Relaxed surfaces of YIrAl (Pnma)

Miller indices refer to the conventional cell with roughly a = 6.8 Å, b = 4.2 Å, c = 7.9 Å. A slab's termination, or an adsorbate's site, needn't be the most stable one. Unless it was free, the lattice is the bulk crystal's, which may come from another functional.

A (101) slab (8 Al, 8 Ir and 8 Y atoms), relaxed in r2SCAN:
24
Lattice="4.219 0 0 0 10.4716 0 0 0 24.1331" pbc="T T F"
Y 3.164 9.976 7.676
Ir 1.055 7.888 7.875
Y 1.055 5.104 7.964
Al 3.164 2.628 8.483
Ir 1.055 1.212 8.86
Al 3.164 7.223 9.028
Ir 3.164 4.722 9.903
Al 1.055 9.265 9.896
Al 1.055 3.236 10.485
Y 3.164 0.941 10.974
Y 1.055 6.436 11.286
Ir 3.164 8.521 11.282
Y 3.164 4.035 12.847
Ir 1.055 1.951 12.851
Y 1.055 9.53 13.159
Al 3.164 7.235 13.648
Al 3.164 1.207 14.237
Ir 1.055 5.75 14.23
Al 1.055 3.249 15.106
Ir 3.164 9.259 15.273
Al 1.055 7.843 15.65
Y 3.164 5.368 16.169
Ir 3.164 2.584 16.258
Y 1.055 0.496 16.457

A (101) slab with H2O added as an adsorbate (16 Al, 2 H, 16 Ir, 1 O and 16 Y atoms), relaxed in r2SCAN with the first 24 atoms held:
51
Lattice="8.4381 0 0 0 10.4716 0 0 0 24.1331" pbc="T T F"
Y 3.164 9.976 6.426
Y 7.383 9.976 6.426
Ir 1.055 7.888 6.625
Ir 5.274 7.888 6.625
Y 1.055 5.104 6.714
Y 5.274 5.104 6.714
Al 3.164 2.628 7.233
Al 7.383 2.628 7.233
Ir 1.055 1.212 7.61
Ir 5.274 1.212 7.61
Al 3.164 7.223 7.778
Al 7.383 7.223 7.778
Al 1.055 9.265 8.646
Al 5.274 9.265 8.646
Ir 3.164 4.722 8.653
Ir 7.383 4.722 8.653
Al 1.055 3.236 9.235
Al 5.274 3.236 9.235
Y 3.164 0.941 9.724
Y 7.383 0.941 9.724
Y 1.055 6.436 10.036
Y 5.274 6.436 10.036
Ir 3.164 8.521 10.032
Ir 7.383 8.521 10.032
Ir 1.054 1.954 11.597
Ir 5.274 1.956 11.602
Y 3.163 4.036 11.6
Y 7.385 4.036 11.6
Y 1.054 9.526 11.902
Y 5.274 9.527 11.903
Al 3.163 7.23 12.395
Al 7.384 7.231 12.395
Al 3.155 1.195 12.981
Al 7.392 1.195 12.982
Ir 1.055 5.75 12.974
Ir 5.274 5.761 12.974
Al 5.274 3.273 13.848
Al 1.054 3.245 13.863
Ir 3.168 9.254 14.013
Ir 7.379 9.254 14.013
Al 1.054 7.846 14.387
Al 5.274 7.85 14.396
Y 3.163 5.375 14.923
Y 7.384 5.375 14.923
Ir 3.181 2.601 14.99
Ir 7.365 2.601 14.991
Y 5.273 0.51 15.194
Y 1.055 0.483 15.258
H 0.276 1.949 17.34
H 1.815 1.959 17.335
O 1.05 1.361 17.491

A (101) slab with H2O added as an adsorbate (16 Al, 2 H, 16 Ir, 1 O and 16 Y atoms), relaxed in r2SCAN with the first 24 atoms held:
51
Lattice="8.4381 0 0 0 10.4716 0 0 0 24.1331" pbc="T T F"
Y 3.164 9.976 6.426
Y 7.383 9.976 6.426
Ir 1.055 7.888 6.625
Ir 5.274 7.888 6.625
Y 1.055 5.104 6.714
Y 5.274 5.104 6.714
Al 3.164 2.628 7.233
Al 7.383 2.628 7.233
Ir 1.055 1.212 7.61
Ir 5.274 1.212 7.61
Al 3.164 7.223 7.778
Al 7.383 7.223 7.778
Al 1.055 9.265 8.646
Al 5.274 9.265 8.646
Ir 3.164 4.722 8.653
Ir 7.383 4.722 8.653
Al 1.055 3.236 9.235
Al 5.274 3.236 9.235
Y 3.164 0.941 9.724
Y 7.383 0.941 9.724
Y 1.055 6.436 10.036
Y 5.274 6.436 10.036
Ir 3.164 8.521 10.032
Ir 7.383 8.521 10.032
Ir 1.054 1.943 11.571
Ir 5.274 1.953 11.615
Y 3.182 4.036 11.606
Y 7.365 4.036 11.606
Y 1.054 9.523 11.886
Y 5.274 9.52 11.91
Al 3.17 7.222 12.409
Al 7.377 7.222 12.41
Al 3.161 1.193 12.971
Al 7.386 1.192 12.97
Ir 1.055 5.758 12.964
Ir 5.273 5.752 13.007
Al 1.054 3.215 13.79
Al 5.273 3.277 13.905
Ir 3.172 9.254 14.025
Ir 7.376 9.253 14.026
Al 5.274 7.83 14.414
Al 1.055 7.872 14.354
Ir 3.131 2.566 14.998
Ir 7.414 2.565 14.997
Y 3.084 5.353 14.974
Y 7.465 5.354 14.975
Y 1.055 0.486 15.203
Y 5.274 0.51 15.197
H 1.031 3.973 16.476
O 1.031 4.94 16.732
H 1.024 4.958 17.7

A (101) slab with NH3 added as an adsorbate (16 Al, 3 H, 16 Ir, 1 N and 16 Y atoms), relaxed in r2SCAN with the first 24 atoms held:
52
Lattice="8.4381 0 0 0 10.4716 0 0 0 24.1331" pbc="T T F"
Y 3.164 9.976 6.426
Y 7.383 9.976 6.426
Ir 1.055 7.888 6.625
Ir 5.274 7.888 6.625
Y 1.055 5.104 6.714
Y 5.274 5.104 6.714
Al 3.164 2.628 7.233
Al 7.383 2.628 7.233
Ir 1.055 1.212 7.61
Ir 5.274 1.212 7.61
Al 3.164 7.223 7.778
Al 7.383 7.223 7.778
Al 1.055 9.265 8.646
Al 5.274 9.265 8.646
Ir 3.164 4.722 8.653
Ir 7.383 4.722 8.653
Al 1.055 3.236 9.235
Al 5.274 3.236 9.235
Y 3.164 0.941 9.724
Y 7.383 0.941 9.724
Y 1.055 6.436 10.036
Y 5.274 6.436 10.036
Ir 3.164 8.521 10.032
Ir 7.383 8.521 10.032
Ir 1.055 1.957 11.589
Ir 5.274 1.952 11.6
Y 3.165 4.033 11.598
Y 7.381 4.033 11.598
Y 1.055 9.528 11.91
Y 5.274 9.526 11.905
Al 3.164 7.232 12.395
Al 7.384 7.233 12.396
Al 3.154 1.202 12.983
Al 7.394 1.201 12.983
Ir 1.054 5.748 12.971
Ir 5.273 5.755 12.973
Al 1.053 3.243 13.858
Al 5.271 3.26 13.854
Ir 3.162 9.252 14.016
Ir 7.386 9.253 14.017
Al 1.055 7.839 14.4
Al 5.274 7.846 14.4
Y 3.162 5.369 14.913
Y 7.383 5.368 14.913
Ir 3.168 2.59 15.001
Ir 7.374 2.59 15.001
Y 5.272 0.502 15.167
Y 1.055 0.497 15.279
N 0.975 0.372 17.75
H 0.214 0.99 18.018
H 1.831 0.755 18.14
H 0.807 9.935 18.17
